Relaxed structures from a DFT study of these cases:
- rock-salt MgO with 2 Be for Mg in 16 formula units; one quasi-random cell, stress-free
- wurtzite MgO with 2 Be for Mg in 16 formula units; one quasi-random cell, stress-free
- wurtzite BeO; stress-free

They can include metastable forms, forms that only their symmetry keeps from distorting, and reference structures, such as a clean host or a free molecule. Many lattices were held, and may come from another functional. Learned potentials proposed many of the starting structures, and made any amorphous part.

A crystal, started in the rock salt structure (BeMg7O8), loosely relaxed in PBEsol with the lattice free:
{"group": "Cm", "cell": {"a": 8.39, "b": 11.778, "c": 7.234, "beta": 124.63}, "sites": [["Be", "2a", 0.0769, 0.5, 0.3254], ["Be", "2a", 0.3367, 0, 0.8474], ["Mg", "2a", 0.2466, 0.5, 0.749], ["Mg", "2a", 0.4975, 0.5, 0.2503], ["Mg", "4b", 0.1211, 0.3706, 0.9923], ["Mg", "4b", 0.1215, 0.1193, 0.9894], ["Mg", "4b", 0.2401, 0.2471, 0.7313], ["Mg", "4b", 0.3568, 0.1224, 0.4828], ["Mg", "4b", 0.3831, 0.3748, 0.499], ["Mg", "4b", 0.4892, 0.2448, 0.2311], ["O", "2a", 0.2307, 0.5, 0.2482], ["O", "2a", 0.2337, 0, 0.2402], ["O", "2a", 0.4796, 0, 0.7517], ["O", "2a", 0.4858, 0.5, 0.7402], ["O", "4b", 0.1084, 0.1339, 0.473], ["O", "4b", 0.1112, 0.3866, 0.4746], ["O", "4b", 0.2405, 0.2487, 0.2335], ["O", "4b", 0.3602, 0.3734, 0.983], ["O", "4b", 0.3638, 0.1183, 0.9734], ["O", "4b", 0.4917, 0.2493, 0.7351]]}

A crystal, started in the rock salt structure (BeMg7O8), relaxed in PBEsol with the lattice free:
{"group": "Cm", "cell": {"a": 8.398, "b": 11.777, "c": 7.275, "beta": 125.16}, "sites": [["Be", "2a", 0.3413, 0, 0.8546], ["Be", "2a", 0.4952, 0, 0.3281], ["Mg", "2a", 0.0043, 0, 0.256], ["Mg", "2a", 0.2522, 0.5, 0.7531], ["Mg", "4b", 0.1225, 0.1226, 0.9881], ["Mg", "4b", 0.1306, 0.3742, 0.0043], ["Mg", "4b", 0.2432, 0.2471, 0.7372], ["Mg", "4b", 0.3628, 0.1282, 0.4987], ["Mg", "4b", 0.3793, 0.3802, 0.494], ["Mg", "4b", 0.4933, 0.2444, 0.2365], ["O", "2a", 0.2573, 0.5, 0.2451], ["O", "2a", 0.2661, 0, 0.2535], ["O", "2a", 0.4817, 0, 0.7568], ["O", "2a", 0.4902, 0.5, 0.746], ["O", "4b", 0.1062, 0.3868, 0.4801], ["O", "4b", 0.115, 0.1342, 0.4784], ["O", "4b", 0.244, 0.249, 0.2389], ["O", "4b", 0.3677, 0.118, 0.9801], ["O", "4b", 0.3697, 0.3732, 0.9878], ["O", "4b", 0.4956, 0.251, 0.7409]]}

A crystal, started in the rock salt structure (BeMg7O8), relaxed in r2SCAN+rVV10 with the lattice free:
{"group": "Cm", "cell": {"a": 8.358, "b": 11.714, "c": 7.24, "beta": 125.17}, "sites": [["Be", "2a", 0.3436, 0, 0.8569], ["Be", "2a", 0.4954, 0, 0.3315], ["Mg", "2a", 0.0043, 0, 0.2558], ["Mg", "2a", 0.2524, 0.5, 0.7538], ["Mg", "4b", 0.1223, 0.1227, 0.9876], ["Mg", "4b", 0.1308, 0.3739, 0.0041], ["Mg", "4b", 0.2429, 0.2472, 0.7368], ["Mg", "4b", 0.3623, 0.1284, 0.4987], ["Mg", "4b", 0.3792, 0.3803, 0.4937], ["Mg", "4b", 0.4932, 0.2444, 0.2361], ["O", "2a", 0.2575, 0.5, 0.2446], ["O", "2a", 0.2657, 0, 0.2536], ["O", "2a", 0.4828, 0, 0.7568], ["O", "2a", 0.4893, 0.5, 0.7456], ["O", "4b", 0.1063, 0.3866, 0.4807], ["O", "4b", 0.1148, 0.1343, 0.478], ["O", "4b", 0.244, 0.249, 0.2387], ["O", "4b", 0.3676, 0.1184, 0.9794], ["O", "4b", 0.3698, 0.3731, 0.9879], ["O", "4b", 0.4955, 0.2511, 0.7407]]}

A crystal, started in the rock salt structure (BeMg7O8), relaxed in LDA with the lattice free:
{"group": "Cm", "cell": {"a": 8.287, "b": 11.642, "c": 7.184, "beta": 125.12}, "sites": [["Be", "2a", 0.3372, 0, 0.8503], ["Be", "2a", 0.4964, 0, 0.3245], ["Mg", "2a", 0.004, 0, 0.2557], ["Mg", "2a", 0.2515, 0.5, 0.7527], ["Mg", "4b", 0.1228, 0.1227, 0.9888], ["Mg", "4b", 0.1296, 0.3743, 0.0039], ["Mg", "4b", 0.2433, 0.2473, 0.7374], ["Mg", "4b", 0.3634, 0.1277, 0.4985], ["Mg", "4b", 0.3788, 0.3799, 0.4943], ["Mg", "4b", 0.4934, 0.2446, 0.2367], ["O", "2a", 0.2556, 0.5, 0.2451], ["O", "2a", 0.2663, 0, 0.253], ["O", "2a", 0.4819, 0, 0.7557], ["O", "2a", 0.4913, 0.5, 0.7463], ["O", "4b", 0.1074, 0.3864, 0.4805], ["O", "4b", 0.1154, 0.1336, 0.4794], ["O", "4b", 0.2444, 0.249, 0.2395], ["O", "4b", 0.3679, 0.118, 0.9808], ["O", "4b", 0.37, 0.3734, 0.9886], ["O", "4b", 0.4959, 0.2508, 0.7415]]}

A crystal, started in the wurtzite structure (BeMg7O8), relaxed in PBEsol with the lattice free:
{"group": "P2/m", "cell": {"a": 7.186, "b": 6.804, "c": 7.264, "beta": 108.03}, "sites": [["Be", "2n", 0.4107, 0.5, 0.2521], ["Mg", "2m", 0.0386, 0, 0.2138], ["Mg", "2m", 0.4563, 0, 0.2913], ["Mg", "2n", 0.036, 0.5, 0.2031], ["Mg", "4o", 0.222, 0.2655, 0.5355], ["Mg", "4o", 0.2947, 0.2558, 0.951], ["O", "2m", 0.2145, 0, 0.0402], ["O", "2m", 0.292, 0, 0.4645], ["O", "2n", 0.209, 0.5, 0.0386], ["O", "2n", 0.2941, 0.5, 0.4121], ["O", "4o", 0.051, 0.2528, 0.7068], ["O", "4o", 0.4747, 0.2804, 0.7847]]}

A crystal, started in the wurtzite structure (BeMg7O8), loosely relaxed in r2SCAN+rVV10 with the lattice free:
{"group": "P2/m", "cell": {"a": 7.152, "b": 6.769, "c": 7.225, "beta": 108.04}, "sites": [["Be", "2n", 0.4109, 0.5, 0.253], ["Mg", "2m", 0.0389, 0, 0.2136], ["Mg", "2m", 0.4566, 0, 0.2914], ["Mg", "2n", 0.036, 0.5, 0.203], ["Mg", "4o", 0.2213, 0.265, 0.5354], ["Mg", "4o", 0.2946, 0.2556, 0.951], ["O", "2m", 0.2144, 0, 0.0401], ["O", "2m", 0.2919, 0, 0.4642], ["O", "2n", 0.2085, 0.5, 0.0381], ["O", "2n", 0.2939, 0.5, 0.4125], ["O", "4o", 0.0505, 0.2527, 0.7068], ["O", "4o", 0.4742, 0.2797, 0.7847]]}

A crystal, started in the wurtzite structure (BeMg7O8), loosely relaxed in LDA with the lattice free:
{"group": "P2/m", "cell": {"a": 7.108, "b": 6.736, "c": 7.184, "beta": 108.26}, "sites": [["Be", "2n", 0.4118, 0.5, 0.253], ["Mg", "2m", 0.039, 0, 0.2137], ["Mg", "2m", 0.4568, 0, 0.2914], ["Mg", "2n", 0.0362, 0.5, 0.203], ["Mg", "4o", 0.2214, 0.2653, 0.5353], ["Mg", "4o", 0.2947, 0.2557, 0.951], ["O", "2m", 0.2143, 0, 0.0399], ["O", "2m", 0.2919, 0, 0.4642], ["O", "2n", 0.2091, 0.5, 0.0387], ["O", "2n", 0.2949, 0.5, 0.413], ["O", "4o", 0.0504, 0.2528, 0.7065], ["O", "4o", 0.4743, 0.2801, 0.7846]]}
